Relaxed structures from a DFT study of these cases, among others:
- a parallel bilayer of GaS on H-MoTe2 in AbA BccB stacking; sites lettered from the bottom, anions in capitals, strained to a common lattice
- a parallel bilayer of GaS on H-MoTe2 in AbA CaaC stacking; sites lettered from the bottom, anions in capitals, strained to a common lattice
- a parallel bilayer of GaS on H-MoTe2 midway between AbA BccB and AbA CaaC stacking; sites lettered from the bottom, anions in capitals, strained to a common lattice
- a parallel bilayer of GaS on H-MoTe2 in AbA AbbA stacking; sites lettered from the bottom, anions in capitals, strained to a common lattice
- a parallel bilayer of GaS on H-MoTe2 sliding from AbA BccB to AbA CaaC stacking; sites lettered from the bottom, anions in capitals, strained to a common lattice
- a parallel bilayer of GaS on H-MoTe2 with its upper layer shifted 1/6 of the cell's long diagonal from AbA AbbA stacking; sites lettered from the bottom, anions in capitals, strained to a common lattice
- a parallel bilayer of GaS on H-MoTe2 with its upper layer shifted 5/12 of the cell's long diagonal from AbA AbbA stacking; sites lettered from the bottom, anions in capitals, strained to a common lattice
- a parallel bilayer of GaS on H-MoTe2 with its upper layer shifted 7/12 of the cell's long diagonal from AbA AbbA stacking; sites lettered from the bottom, anions in capitals, strained to a common lattice

They can include metastable forms, forms that only their symmetry keeps from distorting, and reference structures, such as a clean host or a free molecule. Many lattices were held, and may come from another functional.

A free-standing sheet (1 Mo and 2 Te atoms), relaxed in r2SCAN+rVV10:
3
Lattice="3.0805 -1.7785 0 3.0805 1.7785 0 0 0 18" pbc="T T F"
Te 0 0 7.21
Mo 2.054 0 9
Te 0 0 10.79

A free-standing sheet (2 Ga, 1 Mo, 2 S and 2 Te atoms), relaxed in r2SCAN+rVV10:
7
Lattice="3.0805 -1.7785 0 3.0805 1.7785 0 0 0 26" pbc="T T F"
Te 0 0 6.866
Mo 2.054 0 8.656
Te 0 0 10.448
S 0 0 14.489
Ga 2.054 0 15.577
Ga 2.054 0 18.014
S 0 0 19.1

A free-standing sheet (2 Ga, 1 Mo, 2 S and 2 Te atoms), relaxed in r2SCAN+rVV10 with the layers' lateral shift held:
7
Lattice="3.0805 -1.7785 0 3.0805 1.7785 0 0 0 26" pbc="T T F"
Te 0.004 0 7.017
Mo 2.054 0 8.807
Te 6.157 0 10.599
S 1.04 0 14.359
Ga 3.089 0 15.445
Ga 3.07 0 17.883
S 1.016 0 18.969

A free-standing sheet (2 Ga, 1 Mo, 2 S and 2 Te atoms), relaxed in r2SCAN+rVV10:
7
Lattice="3.0805 -1.7785 0 3.0805 1.7785 0 0 0 26" pbc="T T F"
Te 0 0 7.205
Mo 2.054 0 8.995
Te 0 0 10.786
S 2.054 0 14.16
Ga 4.107 0 15.247
Ga 4.107 0 17.685
S 2.054 0 18.771

A free-standing sheet (2 Ga, 1 Mo, 2 S and 2 Te atoms), relaxed in r2SCAN+rVV10 with the layers' lateral shift held:
7
Lattice="3.0805 -1.7785 0 3.0805 1.7785 0 0 0 26" pbc="T T F"
Te 6.159 0 7.167
Mo 2.054 0 8.957
Te 0.002 0 10.748
S 2.561 0 14.204
Ga 4.618 0 15.29
Ga 4.625 0 17.728
S 2.571 0 18.814

A free-standing sheet (2 Ga, 1 Mo, 2 S and 2 Te atoms), relaxed in r2SCAN+rVV10 with the layers' lateral shift held:
7
Lattice="3.0805 -1.7785 0 3.0805 1.7785 0 0 0 26" pbc="T T F"
Te 0 0 7.128
Mo 2.054 0 8.918
Te 0 0 10.709
S 3.081 0 14.238
Ga 5.136 0 15.325
Ga 5.133 0 17.762
S 3.079 0 18.848

A free-standing sheet (2 Ga, 1 Mo, 2 S and 2 Te atoms), relaxed in r2SCAN+rVV10 with the layers' lateral shift held:
7
Lattice="3.0805 -1.7785 0 3.0805 1.7785 0 0 0 26" pbc="T T F"
Te 0.001 0 7.143
Mo 2.054 0 8.933
Te 6.159 0 10.724
S 3.6 0 14.222
Ga 5.653 0 15.308
Ga 5.642 0 17.746
S 3.588 0 18.832

A free-standing sheet (2 Ga, 1 Mo, 2 S and 2 Te atoms), relaxed in r2SCAN+rVV10:
7
Lattice="3.0805 -1.7785 0 3.0805 1.7785 0 0 0 26" pbc="T T F"
Te 0 0 7.164
Mo 2.054 0 8.955
Te 0 0 10.745
S 4.107 0 14.191
Ga 0 0 15.278
Ga 0 0 17.715
S 4.107 0 18.801

A free-standing sheet (2 Ga, 1 Mo, 2 S and 2 Te atoms), relaxed in r2SCAN+rVV10 with the layers' lateral shift held:
7
Lattice="3.0805 -1.7785 0 3.0805 1.7785 0 0 0 26" pbc="T T F"
Te 6.158 0 7.008
Mo 2.053 0 8.798
Te 0.003 0 10.59
S 5.121 0 14.365
Ga 1.017 0 15.452
Ga 1.038 0 17.889
S 5.145 0 18.975

A free-standing sheet (2 Ga and 2 S atoms), relaxed in rev-vdW-DF2:
4
Lattice="3.0839 -1.7805 0 3.0839 1.7805 0 0 0 19" pbc="T T F"
S 0 0 7.163
Ga 2.056 0 8.274
Ga 2.056 0 10.726
S 0 0 11.837

A free-standing sheet (2 Ga, 1 Mo, 2 S and 2 Te atoms), relaxed in rev-vdW-DF2:
7
Lattice="3.0839 -1.7805 0 3.0839 1.7805 0 0 0 26" pbc="T T F"
Te 0 0 6.876
Mo 2.056 0 8.677
Te 0 0 10.48
S 0 0 14.426
Ga 2.056 0 15.54
Ga 2.056 0 17.992
S 0 0 19.104

A free-standing sheet (2 Ga, 1 Mo, 2 S and 2 Te atoms), relaxed in rev-vdW-DF2 with the layers' lateral shift held:
7
Lattice="3.0839 -1.7805 0 3.0839 1.7805 0 0 0 26" pbc="T T F"
Te 0.003 0 7.017
Mo 2.056 0 8.818
Te 6.164 0 10.622
S 1.041 0 14.302
Ga 3.093 0 15.416
Ga 3.073 0 17.869
S 1.017 0 18.98

A free-standing sheet (2 Ga, 1 Mo, 2 S and 2 Te atoms), relaxed in rev-vdW-DF2:
7
Lattice="3.0839 -1.7805 0 3.0839 1.7805 0 0 0 26" pbc="T T F"
Te 0 0 7.214
Mo 2.056 0 9.015
Te 0 0 10.818
S 2.056 0 14.095
Ga 4.112 0 15.211
Ga 4.112 0 17.664
S 2.056 0 18.776

A free-standing sheet (2 Ga, 1 Mo, 2 S and 2 Te atoms), relaxed in rev-vdW-DF2 with the layers' lateral shift held:
7
Lattice="3.0839 -1.7805 0 3.0839 1.7805 0 0 0 26" pbc="T T F"
Te 6.166 0 7.187
Mo 2.056 0 8.988
Te 0.002 0 10.791
S 2.563 0 14.132
Ga 4.623 0 15.246
Ga 4.631 0 17.699
S 2.575 0 18.811

A free-standing sheet (2 Ga, 1 Mo, 2 S and 2 Te atoms), relaxed in rev-vdW-DF2 with the layers' lateral shift held:
7
Lattice="3.0839 -1.7805 0 3.0839 1.7805 0 0 0 26" pbc="T T F"
Te -0.001 0 7.137
Mo 2.056 0 8.938
Te 0 0 10.741
S 3.084 0 14.174
Ga 5.143 0 15.289
Ga 5.138 0 17.742
S 3.083 0 18.853

A free-standing sheet (2 Ga, 1 Mo, 2 S and 2 Te atoms), relaxed in rev-vdW-DF2 with the layers' lateral shift held:
7
Lattice="3.0839 -1.7805 0 3.0839 1.7805 0 0 0 26" pbc="T T F"
Te 0.001 0 7.144
Mo 2.056 0 8.946
Te 6.166 0 10.749
S 3.604 0 14.163
Ga 5.66 0 15.278
Ga 5.648 0 17.731
S 3.592 0 18.842

A free-standing sheet (2 Ga, 1 Mo, 2 S and 2 Te atoms), relaxed in rev-vdW-DF2:
7
Lattice="3.0839 -1.7805 0 3.0839 1.7805 0 0 0 26" pbc="T T F"
Te 0 0 7.173
Mo 2.056 0 8.975
Te 0 0 10.776
S 4.112 0 14.127
Ga 0 0 15.242
Ga 0 0 17.694
S 4.112 0 18.806

A free-standing sheet (2 Ga, 1 Mo, 2 S and 2 Te atoms), relaxed in rev-vdW-DF2 with the layers' lateral shift held:
7
Lattice="3.0839 -1.7805 0 3.0839 1.7805 0 0 0 26" pbc="T T F"
Te 6.165 0 7.009
Mo 2.056 0 8.811
Te 0.003 0 10.614
S 5.126 0 14.307
Ga 1.018 0 15.422
Ga 1.04 0 17.874
S 5.152 0 18.986

A free-standing sheet (2 Ga and 2 S atoms), relaxed in optB86b-vdW:
4
Lattice="3.0785 -1.7774 0 3.0785 1.7774 0 0 0 19" pbc="T T F"
S 0 0 7.163
Ga 2.052 0 8.276
Ga 2.052 0 10.724
S 0 0 11.837

A free-standing sheet (2 Ga, 1 Mo, 2 S and 2 Te atoms), relaxed in optB86b-vdW:
7
Lattice="3.0785 -1.7774 0 3.0785 1.7774 0 0 0 26" pbc="T T F"
Te 0 0 6.879
Mo 2.052 0 8.681
Te 0 0 10.486
S 0 0 14.424
Ga 2.052 0 15.54
Ga 2.052 0 17.989
S 0 0 19.102

A free-standing sheet (2 Ga, 1 Mo, 2 S and 2 Te atoms), relaxed in optB86b-vdW with the layers' lateral shift held:
7
Lattice="3.0785 -1.7774 0 3.0785 1.7774 0 0 0 26" pbc="T T F"
Te 0.003 0 7.016
Mo 2.053 0 8.818
Te 6.153 0 10.623
S 1.04 0 14.303
Ga 3.088 0 15.42
Ga 3.067 0 17.868
S 1.015 0 18.981

A free-standing sheet (2 Ga, 1 Mo, 2 S and 2 Te atoms), relaxed in optB86b-vdW:
7
Lattice="3.0785 -1.7774 0 3.0785 1.7774 0 0 0 26" pbc="T T F"
Te 0 0 7.21
Mo 2.052 0 9.012
Te 0 0 10.817
S 2.052 0 14.1
Ga 4.105 0 15.216
Ga 4.105 0 17.666
S 2.052 0 18.779

A free-standing sheet (2 Ga, 1 Mo, 2 S and 2 Te atoms), relaxed in optB86b-vdW with the layers' lateral shift held:
7
Lattice="3.0785 -1.7774 0 3.0785 1.7774 0 0 0 26" pbc="T T F"
Te 6.155 0 7.18
Mo 2.052 0 8.983
Te 0.002 0 10.787
S 2.559 0 14.137
Ga 4.615 0 15.254
Ga 4.622 0 17.703
S 2.57 0 18.816

A free-standing sheet (2 Ga, 1 Mo, 2 S and 2 Te atoms), relaxed in optB86b-vdW with the layers' lateral shift held:
7
Lattice="3.0785 -1.7774 0 3.0785 1.7774 0 0 0 26" pbc="T T F"
Te 0 0 7.134
Mo 2.053 0 8.936
Te 0 0 10.741
S 3.079 0 14.177
Ga 5.133 0 15.294
Ga 5.129 0 17.742
S 3.077 0 18.856

A free-standing sheet (2 Ga, 1 Mo, 2 S and 2 Te atoms), relaxed in optB86b-vdW with the layers' lateral shift held:
7
Lattice="3.0785 -1.7774 0 3.0785 1.7774 0 0 0 26" pbc="T T F"
Te 0.001 0 7.142
Mo 2.053 0 8.945
Te 6.156 0 10.749
S 3.598 0 14.166
Ga 5.65 0 15.283
Ga 5.638 0 17.731
S 3.586 0 18.845

A free-standing sheet (2 Ga, 1 Mo, 2 S and 2 Te atoms), relaxed in optB86b-vdW:
7
Lattice="3.0785 -1.7774 0 3.0785 1.7774 0 0 0 26" pbc="T T F"
Te 0 0 7.169
Mo 2.052 0 8.973
Te 0 0 10.776
S 4.105 0 14.131
Ga 0 0 15.247
Ga 0 0 17.696
S 4.105 0 18.809

A free-standing sheet (2 Ga, 1 Mo, 2 S and 2 Te atoms), relaxed in optB86b-vdW with the layers' lateral shift held:
7
Lattice="3.0785 -1.7774 0 3.0785 1.7774 0 0 0 26" pbc="T T F"
Te 6.154 0 7.009
Mo 2.052 0 8.811
Te 0.003 0 10.616
S 5.117 0 14.309
Ga 1.016 0 15.425
Ga 1.038 0 17.873
S 5.143 0 18.987

A free-standing sheet (2 Ga and 2 S atoms), relaxed in LDA:
4
Lattice="3.0297 -1.7492 0 3.0297 1.7492 0 0 0 19" pbc="T T F"
S 0 0 7.197
Ga 2.02 0 8.296
Ga 2.02 0 10.704
S 0 0 11.803

A free-standing sheet (2 Ga, 1 Mo, 2 S and 2 Te atoms), relaxed in LDA:
7
Lattice="3.0297 -1.7492 0 3.0297 1.7492 0 0 0 26" pbc="T T F"
Te 0 0 6.927
Mo 2.02 0 8.714
Te 0 0 10.503
S 0 0 14.444
Ga 2.02 0 15.546
Ga 2.02 0 17.954
S 0 0 19.053

A free-standing sheet (2 Ga, 1 Mo, 2 S and 2 Te atoms), relaxed in LDA with the layers' lateral shift held:
7
Lattice="3.0297 -1.7492 0 3.0297 1.7492 0 0 0 26" pbc="T T F"
Te 0.003 0 7.085
Mo 2.02 0 8.872
Te 6.057 0 10.661
S 1.02 0 14.308
Ga 3.037 0 15.41
Ga 3.021 0 17.819
S 1.001 0 18.918

A free-standing sheet (2 Ga, 1 Mo, 2 S and 2 Te atoms), relaxed in LDA:
7
Lattice="3.0297 -1.7492 0 3.0297 1.7492 0 0 0 26" pbc="T T F"
Te 0 0 7.338
Mo 2.02 0 9.125
Te 0 0 10.915
S 2.02 0 14.061
Ga 4.04 0 15.164
Ga 4.04 0 17.574
S 2.02 0 18.674

A free-standing sheet (2 Ga, 1 Mo, 2 S and 2 Te atoms), relaxed in LDA with the layers' lateral shift held:
7
Lattice="3.0297 -1.7492 0 3.0297 1.7492 0 0 0 26" pbc="T T F"
Te 6.057 0 7.291
Mo 2.02 0 9.078
Te 0.002 0 10.867
S 2.519 0 14.111
Ga 4.542 0 15.214
Ga 4.549 0 17.624
S 2.529 0 18.723

A free-standing sheet (2 Ga, 1 Mo, 2 S and 2 Te atoms), relaxed in LDA with the layers' lateral shift held:
7
Lattice="3.0297 -1.7492 0 3.0297 1.7492 0 0 0 26" pbc="T T F"
Te 6.059 0 7.235
Mo 2.02 0 9.023
Te 0 0 10.812
S 3.031 0 14.158
Ga 5.053 0 15.261
Ga 5.048 0 17.67
S 3.028 0 18.769

A free-standing sheet (2 Ga, 1 Mo, 2 S and 2 Te atoms), relaxed in LDA with the layers' lateral shift held:
7
Lattice="3.0297 -1.7492 0 3.0297 1.7492 0 0 0 26" pbc="T T F"
Te 0.001 0 7.245
Mo 2.02 0 9.033
Te 6.058 0 10.821
S 3.541 0 14.146
Ga 5.561 0 15.249
Ga 5.548 0 17.658
S 3.529 0 18.757

A free-standing sheet (2 Ga, 1 Mo, 2 S and 2 Te atoms), relaxed in LDA:
7
Lattice="3.0297 -1.7492 0 3.0297 1.7492 0 0 0 26" pbc="T T F"
Te 0 0 7.274
Mo 2.02 0 9.062
Te 0 0 10.85
S 4.04 0 14.109
Ga 0 0 15.213
Ga 0 0 17.622
S 4.04 0 18.721

A free-standing sheet (2 Ga, 1 Mo, 2 S and 2 Te atoms), relaxed in LDA with the layers' lateral shift held:
7
Lattice="3.0297 -1.7492 0 3.0297 1.7492 0 0 0 26" pbc="T T F"
Te 6.058 0 7.074
Mo 2.02 0 8.862
Te 0.002 0 10.65
S 5.04 0 14.316
Ga 1.002 0 15.418
Ga 1.018 0 17.827
S 5.058 0 18.926

A free-standing sheet (2 Ga, 1 Mo, 2 S and 2 Te atoms), relaxed in r2SCAN+rVV10 with the layers' lateral shift held:
7
Lattice="3.0805 -1.7785 0 3.0805 1.7785 0 0 0 26" pbc="T T F"
Te 3.08 1.775 7.083
Mo 2.054 0 8.873
Te 3.081 -1.775 10.665
S 3.081 0.431 14.293
Ga 5.135 0.435 15.379
Ga 5.133 0.456 17.817
S 3.08 0.456 18.903
